Relaxed structures: I41/amd TiO2(112) on P-3m1 SrMg2As2(0001)

3 cells of TiO2(112) on 5 of SrMg2As2(0001), with [3-1-1] along [1-100]; the film is strained by +0.0% and −4.3% in the plane and +2.4% along its normal. The learned potential PET-MAD placed the film on the substrate, for up to three pairs of terminations. DFT then relaxed up to 6 Å on each side of the interface, with the rest of the substrate held and the rest of the film rigid, and the same atoms of each slab alone.

The interface (30 As, 30 Mg, 96 O, 15 Sr and 48 Ti atoms), relaxed in r2SCAN+rVV10:
219
Lattice="0 7.6245 0 -11.0049 -3.8122 0 0 0 53.76" pbc="T T F"
Mg -8.808 -2.538 6.624
Mg -6.607 1.274 6.624
Mg -2.205 1.274 6.624
Mg -4.406 5.087 6.624
Mg -0.004 5.087 6.624
As -6.606 -1.269 7.21
As -8.807 2.544 7.21
As -4.405 2.544 7.21
As -0.003 2.544 7.21
As -2.204 6.356 7.21
Sr -11.004 -3.808 9.221
Sr -8.803 0.004 9.221
Sr -4.401 0.004 9.221
Sr -6.602 3.816 9.221
Sr -2.2 3.816 9.221
As -8.804 -2.542 11.14
As -6.603 1.271 11.14
As -2.201 1.271 11.14
As -4.402 5.083 11.14
As 0 5.083 11.14
Mg -6.603 -1.271 11.946
Mg -8.804 2.542 11.946
Mg -4.402 2.542 11.946
Mg 0 2.542 11.946
Mg -2.201 6.354 11.946
Mg -8.804 -2.542 13.845
Mg -6.603 1.271 13.845
Mg -2.201 1.271 13.845
Mg -4.402 5.083 13.845
Mg 0 5.083 13.845
As -6.603 -1.271 14.651
As -8.804 2.542 14.651
As -4.402 2.542 14.651
As 0 2.542 14.651
As -2.201 6.354 14.651
Sr -8.804 0 16.59
Sr -4.402 0 16.59
Sr 0 0 16.59
Sr -6.603 3.812 16.59
Sr -2.201 3.812 16.59
As -8.804 -2.542 18.529
As -6.603 1.271 18.529
As -2.201 1.271 18.529
As -4.402 5.083 18.529
As 0 5.083 18.529
Mg -6.603 -1.271 19.335
Mg -8.804 2.542 19.335
Mg -4.402 2.542 19.335
Mg 0 2.542 19.335
Mg -2.201 6.354 19.335
Mg -8.804 -2.542 21.233
Mg -6.603 1.271 21.233
Mg -2.201 1.271 21.233
Mg -4.402 5.083 21.233
Mg 0 5.083 21.233
As -6.595 -1.273 22.032
As -4.41 2.54 22.046
As -0.004 2.545 22.007
As -8.793 2.552 22.021
As -2.213 6.35 22.019
Sr -0.023 0.002 23.928
Sr -8.77 -0.001 23.956
Sr -4.406 -0.042 24.043
Sr -2.2 3.802 23.983
Sr -6.593 3.858 24.054
As -10.911 1.23 25.719
As -8.984 -2.449 25.856
As -2.208 1.172 25.884
As -6.626 1.312 25.949
As -4.3 5.084 26.074
Mg -8.818 2.645 26.588
Mg -4.384 2.538 26.672
Mg -0.282 2.676 26.806
Mg -1.893 6.362 26.799
Mg -6.66 -1.17 26.861
O -7.723 -1.851 28.546
O -5.375 -0.689 28.525
O -8.954 3.014 28.537
O -4.246 2.097 28.587
O -1.433 3.042 28.557
O -0.822 5.969 28.619
Ti -8.897 -2.904 29.496
Ti -5.314 0.921 29.519
Ti -10.071 2.043 29.63
Ti -2.588 1.985 29.562
Ti -1.665 4.679 29.58
Ti -6.229 -1.803 29.724
O -3.856 0.596 30.505
O -2.873 3.394 30.61
O -10.198 3.463 30.627
O -7.544 4.437 30.61
O -0.206 4.462 30.556
O -9.847 -1.717 30.71
O -6.498 -0.387 30.73
O -1.467 1.012 30.788
O -8.831 1.062 30.792
O -6.21 2.081 30.779
O -5.106 4.78 30.82
O -2.545 5.874 30.822
Ti -9.986 -0.088 31.854
Ti -2.677 -0.086 31.866
Ti -6.332 3.697 31.901
Ti -10.867 -2.921 31.954
Ti -7.215 0.885 31.965
Ti -3.519 4.682 31.977
O -8.425 -0.383 32.847
O -1.079 -0.36 32.849
O -7.48 2.486 32.915
O -0.135 2.495 32.875
O -4.751 3.423 32.88
O -3.818 6.29 32.911
O -10.664 1.104 33.231
O -3.335 1.102 33.222
O -6.984 4.915 33.246
O -6.071 0.188 33.32
O -9.723 3.982 33.287
O -2.378 3.965 33.29
Ti -7.28 -1.052 34.261
Ti -4.403 -0.132 34.307
Ti -10.948 2.76 34.261
Ti -3.612 2.76 34.261
Ti -8.072 3.68 34.307
Ti -0.735 3.68 34.307
O -8.352 -2.305 35.312
O -5.661 -1.325 35.266
O -4.684 1.507 35.312
O -9.329 2.487 35.266
O -1.992 2.487 35.266
O -1.015 5.319 35.312
O -7.952 0.129 35.639
O -0.615 0.129 35.639
O -4.284 3.941 35.639
O -10.639 -0.852 35.685
O -3.303 -0.852 35.685
O -6.971 2.96 35.685
Ti -8.232 1.771 36.649
Ti -0.896 1.771 36.649
Ti -4.564 5.583 36.649
Ti -9.024 -1.122 36.695
Ti -5.356 2.69 36.695
Ti -1.687 6.502 36.695
O -10.281 -2.315 37.655
O -9.304 0.517 37.7
O -1.968 0.517 37.7
O -6.613 1.498 37.655
O -5.636 4.33 37.7
O -2.945 5.31 37.655
O -5.236 -0.861 38.027
O -8.904 2.952 38.027
O -1.567 2.952 38.027
O -7.924 -1.842 38.073
O -4.255 1.97 38.073
O -0.587 5.782 38.073
Ti -9.185 -3.031 39.037
Ti -5.516 0.781 39.037
Ti -1.848 4.593 39.037
Ti -6.308 -2.112 39.083
Ti -9.976 1.7 39.083
Ti -2.64 1.7 39.083
O -3.897 0.508 40.043
O -7.565 4.32 40.043
O -0.229 4.32 40.043
O -6.588 -0.472 40.088
O -10.257 3.34 40.088
O -2.92 3.34 40.088
O -9.857 -1.85 40.416
O -6.188 1.962 40.416
O -2.52 5.774 40.416
O -8.876 0.98 40.462
O -1.539 0.98 40.462
O -5.208 4.793 40.462
Ti -10.137 -0.209 41.425
Ti -2.8 -0.209 41.425
Ti -6.469 3.603 41.425
Ti -10.929 -3.102 41.472
Ti -7.26 0.711 41.472
Ti -3.592 4.523 41.472
O -8.484 -0.495 42.422
O -4.816 3.317 42.422
O -1.147 7.129 42.422
O -7.54 2.371 42.467
O -0.203 2.371 42.467
O -3.871 6.184 42.467
O -6.116 0.025 42.833
O -10.746 0.992 42.792
O -3.409 0.992 42.792
O -9.784 3.837 42.833
O -2.448 3.837 42.833
O -7.078 4.804 42.792
Ti -7.322 -1.232 43.779
Ti -10.99 2.581 43.779
Ti -3.654 2.581 43.779
Ti -4.555 -0.22 43.857
Ti -8.224 3.592 43.857
Ti -0.887 3.592 43.857
O -8.374 -2.415 44.907
O -5.72 -1.399 44.874
O -4.706 1.398 44.907
O -9.388 2.413 44.874
O -2.052 2.413 44.874
O -1.038 5.21 44.907
O -10.672 -0.921 45.12
O -3.335 -0.921 45.12
O -7.938 0.028 45.083
O -0.602 0.028 45.083
O -7.003 2.892 45.12
O -4.27 3.84 45.083
Ti -8.193 1.444 46.115
Ti -0.856 1.444 46.115
Ti -4.525 5.257 46.115
Ti -9.281 -1.176 46.185
Ti -5.613 2.637 46.185
Ti -1.944 6.449 46.185
O -10.289 -2.305 47.153
O -9.27 0.434 47.153
O -1.934 0.434 47.153
O -6.621 1.507 47.153
O -5.602 4.246 47.153
O -2.953 5.319 47.153

The strained slab of I41/amd TiO2(112) alone (96 O and 48 Ti atoms), relaxed in r2SCAN+rVV10:
144
Lattice="0 7.6245 0 -11.0049 -3.8122 0 0 0 32" pbc="T T F"
O -7.889 -1.826 6.714
O -5.245 -0.742 6.719
O -4.221 1.986 6.714
O -8.914 3.071 6.718
O -1.577 3.071 6.718
O -0.553 5.799 6.714
Ti -8.911 -2.946 7.677
Ti -6.319 -1.766 7.74
Ti -5.243 0.866 7.677
Ti -9.987 2.047 7.741
Ti -2.65 2.046 7.74
Ti -1.575 4.678 7.677
O -6.577 -0.365 8.793
O -3.871 0.616 8.768
O -10.245 3.447 8.793
O -2.908 3.447 8.793
O -7.539 4.428 8.767
O -0.203 4.428 8.767
O -9.836 -1.715 8.941
O -6.167 2.097 8.941
O -2.499 5.909 8.941
O -8.803 1.058 8.975
O -1.467 1.058 8.974
O -5.135 4.87 8.975
Ti -9.974 -0.09 10.005
Ti -2.637 -0.09 10.006
Ti -6.306 3.722 10.005
Ti -10.86 -2.908 10.086
Ti -7.191 0.904 10.086
Ti -3.523 4.716 10.086
O -8.406 -0.348 11.029
O -1.069 -0.348 11.029
O -4.738 3.464 11.029
O -7.446 2.494 11.071
O -0.11 2.495 11.071
O -3.778 6.307 11.071
O -6.04 0.172 11.441
O -10.648 1.116 11.401
O -3.311 1.116 11.401
O -9.709 3.984 11.442
O -2.372 3.984 11.442
O -6.979 4.928 11.401
Ti -7.268 -1.039 12.397
Ti -4.391 -0.119 12.443
Ti -10.936 2.774 12.397
Ti -3.6 2.774 12.397
Ti -8.06 3.693 12.443
Ti -0.723 3.693 12.443
O -8.34 -2.292 13.448
O -5.649 -1.312 13.403
O -4.672 1.52 13.448
O -9.317 2.501 13.403
O -1.98 2.501 13.403
O -1.004 5.332 13.448
O -10.628 -0.839 13.821
O -3.291 -0.839 13.821
O -7.94 0.142 13.775
O -0.603 0.142 13.775
O -6.959 2.973 13.821
O -4.272 3.955 13.775
Ti -9.012 -1.109 14.831
Ti -8.221 1.784 14.785
Ti -0.884 1.784 14.785
Ti -5.344 2.703 14.831
Ti -4.552 5.596 14.785
Ti -1.675 6.516 14.831
O -10.27 -2.302 15.791
O -9.293 0.53 15.836
O -1.956 0.531 15.836
O -6.601 1.511 15.791
O -5.624 4.343 15.836
O -2.933 5.323 15.791
O -7.912 -1.829 16.209
O -5.224 -0.847 16.163
O -4.243 1.983 16.209
O -8.892 2.965 16.163
O -1.556 2.965 16.163
O -0.575 5.796 16.209
Ti -9.173 -3.018 17.173
Ti -6.296 -2.099 17.22
Ti -5.505 0.794 17.173
Ti -9.964 1.714 17.22
Ti -2.628 1.714 17.22
Ti -1.836 4.606 17.173
O -6.577 -0.459 18.224
O -3.885 0.521 18.179
O -10.245 3.353 18.224
O -2.908 3.353 18.224
O -7.554 4.333 18.179
O -0.217 4.333 18.179
O -9.845 -1.837 18.552
O -8.864 0.994 18.598
O -1.527 0.994 18.598
O -6.176 1.975 18.552
O -5.196 4.806 18.598
O -2.508 5.787 18.552
Ti -10.917 -3.088 19.608
Ti -10.125 -0.196 19.562
Ti -2.789 -0.196 19.562
Ti -7.248 0.724 19.608
Ti -6.457 3.617 19.562
Ti -3.58 4.536 19.608
O -8.472 -0.482 20.558
O -7.528 2.385 20.604
O -0.191 2.385 20.604
O -4.804 3.33 20.558
O -3.86 6.197 20.604
O -1.135 7.143 20.558
O -10.734 1.005 20.928
O -3.397 1.005 20.928
O -7.066 4.818 20.928
O -6.104 0.038 20.969
O -9.772 3.85 20.969
O -2.436 3.85 20.969
Ti -7.31 -1.219 21.915
Ti -10.978 2.594 21.915
Ti -3.642 2.594 21.915
Ti -4.543 -0.207 21.993
Ti -8.212 3.605 21.993
Ti -0.875 3.605 21.993
O -8.363 -2.401 23.044
O -5.708 -1.386 23.01
O -4.694 1.411 23.044
O -9.376 2.426 23.01
O -2.04 2.426 23.01
O -1.026 5.223 23.044
O -7.926 0.041 23.219
O -0.59 0.041 23.219
O -4.258 3.853 23.219
O -10.66 -0.907 23.257
O -3.323 -0.907 23.257
O -6.992 2.905 23.257
Ti -9.269 -1.162 24.321
Ti -8.181 1.458 24.252
Ti -0.845 1.458 24.252
Ti -5.601 2.65 24.321
Ti -4.513 5.27 24.252
Ti -1.933 6.462 24.321
O -10.277 -2.292 25.289
O -9.258 0.447 25.289
O -1.922 0.447 25.289
O -6.609 1.52 25.289
O -5.59 4.259 25.289
O -2.941 5.332 25.289
